Relaxed surfaces of BaSrZrNbO6 (P4mm)

Miller indices refer to the conventional cell with roughly a = 4.1 Å, c = 8.2 Å. A slab's termination, or an adsorbate's site, needn't be the most stable one. Unless it was free, the lattice is the bulk crystal's, which may come from another functional.

A (100) slab with Sr2O4 beyond the crystal's formula (Ba6Nb6O40Sr8Zr6), relaxed in PBEsol:
66
Lattice="4.1017 0 0 0 16.3965 0 0 0 28.105" pbc="T T F"
O 2.051 2.155 7.923
O 2.051 10.962 7.972
O 2.051 14.378 8.048
Ba 0 0.077 8.079
O 2.051 5.597 8.124
Sr 0 12.257 8.143
Sr 0 4.152 8.186
Zr 2.051 10.219 9.77
O 0 2.145 9.943
Nb 2.051 6.169 9.886
O 2.051 16.38 9.944
Zr 2.051 2.129 9.955
O 0 6.052 10.019
O 2.051 8.119 9.983
O 0 10.478 10.01
O 0 14.349 9.985
Nb 2.051 14.327 9.965
O 2.051 12.426 10.223
O 2.051 4.159 10.33
Ba 0 8.246 11.929
Ba 0 0.014 12.04
O 2.051 1.929 12.03
Sr 0 4.232 12.022
O 2.051 6.2 12.045
O 2.051 10.293 11.986
Sr 0 12.181 11.962
O 2.051 14.458 12.04
Zr 2.051 2.121 14.052
O 0 2.219 14.052
O 2.051 4.21 14.052
O 0 6.165 14.052
Nb 2.051 6.2 14.052
O 2.051 8.192 14.052
Zr 2.051 10.293 14.052
O 0 10.398 14.052
O 2.051 12.411 14.052
O 0 14.366 14.052
Nb 2.051 14.365 14.052
O 2.051 16.365 14.052
Ba 0 0.014 16.065
O 2.051 1.929 16.075
Sr 0 4.232 16.083
O 2.051 6.2 16.06
O 2.051 10.293 16.119
Sr 0 12.181 16.143
O 2.051 14.458 16.065
Ba 0 8.246 16.176
O 2.051 4.159 17.775
O 2.051 12.426 17.882
Zr 2.051 2.129 18.15
O 0 6.052 18.086
O 2.051 8.119 18.122
O 0 10.478 18.095
O 0 14.349 18.12
Nb 2.051 14.327 18.14
O 0 2.145 18.162
Nb 2.051 6.169 18.219
O 2.051 16.38 18.161
Zr 2.051 10.219 18.335
Sr 0 4.152 19.919
Ba 0 0.077 20.026
O 2.051 5.597 19.981
Sr 0 12.257 19.962
O 2.051 10.962 20.133
O 2.051 14.378 20.057
O 2.051 2.155 20.182

A (100) slab with Ba2O4 beyond the crystal's formula (Ba8Nb6O40Sr6Zr6), relaxed in PBEsol:
66
Lattice="4.1017 0 0 0 16.3965 0 0 0 28.105" pbc="T T F"
O 2.051 2.364 7.919
Ba 0 8.287 7.935
O 2.051 9.741 7.907
O 2.051 5.978 8.047
Ba 0 16.349 8.043
O 2.051 14.765 8.09
Sr 0 4.091 8.228
Zr 2.051 10.356 9.765
Zr 2.051 2.098 9.925
Nb 2.051 14.329 9.901
O 0 2.183 9.958
O 0 6.121 9.989
Nb 2.051 6.174 9.953
O 0 10.171 10.008
O 0 14.407 10.016
O 2.051 0.035 10.086
O 2.051 4.201 10.147
O 2.051 8.113 10.072
O 2.051 12.409 10.113
Sr 0 12.23 11.889
O 2.051 2.196 12.022
O 2.051 6.15 12.047
Ba 0 8.283 11.979
O 2.051 10.325 11.987
O 2.051 14.418 12.034
Ba 0 16.386 12.012
Sr 0 4.123 12.051
Zr 2.051 2.104 14.052
O 0 2.209 14.052
O 2.051 4.217 14.052
O 0 6.147 14.052
Nb 2.051 6.179 14.052
O 2.051 8.183 14.052
Zr 2.051 10.318 14.052
O 0 10.383 14.052
O 2.051 12.414 14.052
O 0 14.372 14.052
Nb 2.051 14.35 14.052
O 2.051 16.39 14.052
O 2.051 2.196 16.083
Sr 0 4.123 16.054
O 2.051 6.15 16.058
Ba 0 8.283 16.126
O 2.051 10.325 16.118
O 2.051 14.418 16.071
Ba 0 16.386 16.092
Sr 0 12.23 16.216
O 2.051 0.035 18.019
O 2.051 4.201 17.958
O 2.051 8.113 18.033
O 2.051 12.409 17.992
O 0 2.183 18.147
O 0 6.121 18.116
O 0 10.171 18.097
O 0 14.407 18.089
Zr 2.051 2.098 18.18
Nb 2.051 6.174 18.152
Nb 2.051 14.329 18.204
Zr 2.051 10.356 18.34
Sr 0 4.091 19.877
O 2.051 14.765 20.014
O 2.051 5.978 20.058
Ba 0 16.349 20.062
O 2.051 2.364 20.186
Ba 0 8.287 20.17
O 2.051 9.741 20.198

A (100) slab with O2 beyond the crystal's formula (Ba6Nb6O38Sr6Zr6), relaxed in PBEsol:
62
Lattice="4.1017 0 0 0 16.3965 0 0 0 28.105" pbc="T T F"
O 2.051 2.269 7.923
Ba 0 0.016 8.039
O 2.051 14.719 8.049
O 2.051 5.674 8.102
Sr 0 4.133 8.181
Zr 2.051 2.121 9.935
Nb 2.051 6.185 9.868
O 0 10.299 9.875
Nb 2.051 14.324 9.85
O 0 2.189 9.966
O 0 6.064 10.035
O 2.051 8.148 10.023
Zr 2.051 10.284 10.014
O 0 14.389 10.01
O 2.051 0.013 10.057
O 2.051 12.376 10.111
O 2.051 4.19 10.302
Ba 0 8.152 11.948
Sr 0 12.466 11.874
Ba 0 0.03 12
O 2.051 2.03 12.031
Sr 0 4.154 11.986
O 2.051 10.285 11.964
O 2.051 14.339 12.03
O 2.051 6.223 12.061
Zr 2.051 2.113 14.052
O 0 2.175 14.052
O 2.051 4.206 14.052
O 0 6.155 14.052
Nb 2.051 6.172 14.052
O 2.051 8.204 14.052
O 0 10.326 14.052
Zr 2.051 10.305 14.052
O 2.051 12.374 14.052
O 0 14.334 14.052
Nb 2.051 14.358 14.052
O 2.051 16.344 14.052
O 2.051 6.223 16.044
Ba 0 0.03 16.105
O 2.051 2.03 16.074
Sr 0 4.154 16.119
O 2.051 10.285 16.141
O 2.051 14.339 16.075
Ba 0 8.152 16.157
Sr 0 12.466 16.231
O 2.051 4.19 17.803
O 2.051 0.013 18.048
O 2.051 12.376 17.994
O 0 2.189 18.139
O 0 6.064 18.07
O 2.051 8.148 18.082
Zr 2.051 10.284 18.09
O 0 14.389 18.095
Zr 2.051 2.121 18.17
Nb 2.051 6.185 18.237
O 0 10.299 18.23
Nb 2.051 14.324 18.255
Sr 0 4.133 19.924
O 2.051 5.674 20.003
Ba 0 0.016 20.066
O 2.051 14.719 20.056
O 2.051 2.269 20.182

A (100) slab with BaSrO2 beyond the crystal's formula (Ba4Nb3O20Sr4Zr3), relaxed in PBEsol:
34
Lattice="4.1017 0 0 0 8.1983 0 0 0 28.105" pbc="T T F"
O 2.051 2.017 7.842
Ba 0 0.085 8.015
O 2.051 6.144 7.986
Sr 0 4.197 8.279
Zr 2.051 2.1 9.881
O 0 2.158 9.921
O 2.051 4.167 9.905
Nb 2.051 6.18 9.95
O 2.051 0.006 9.97
O 0 6.162 9.971
Ba 0 0.008 12.02
O 2.051 2.157 11.987
O 2.051 6.124 11.995
Sr 0 4.109 12.093
Zr 2.051 2.09 14.052
O 0 2.161 14.052
O 2.051 4.167 14.052
O 0 6.129 14.052
Nb 2.051 6.152 14.052
O 2.051 8.187 14.052
Sr 0 4.109 16.012
Ba 0 0.008 16.085
O 2.051 2.157 16.118
O 2.051 6.124 16.11
O 2.051 0.006 18.135
O 0 6.162 18.134
Zr 2.051 2.1 18.224
O 0 2.158 18.184
O 2.051 4.167 18.2
Nb 2.051 6.18 18.155
Sr 0 4.197 19.826
Ba 0 0.085 20.09
O 2.051 6.144 20.119
O 2.051 2.017 20.263
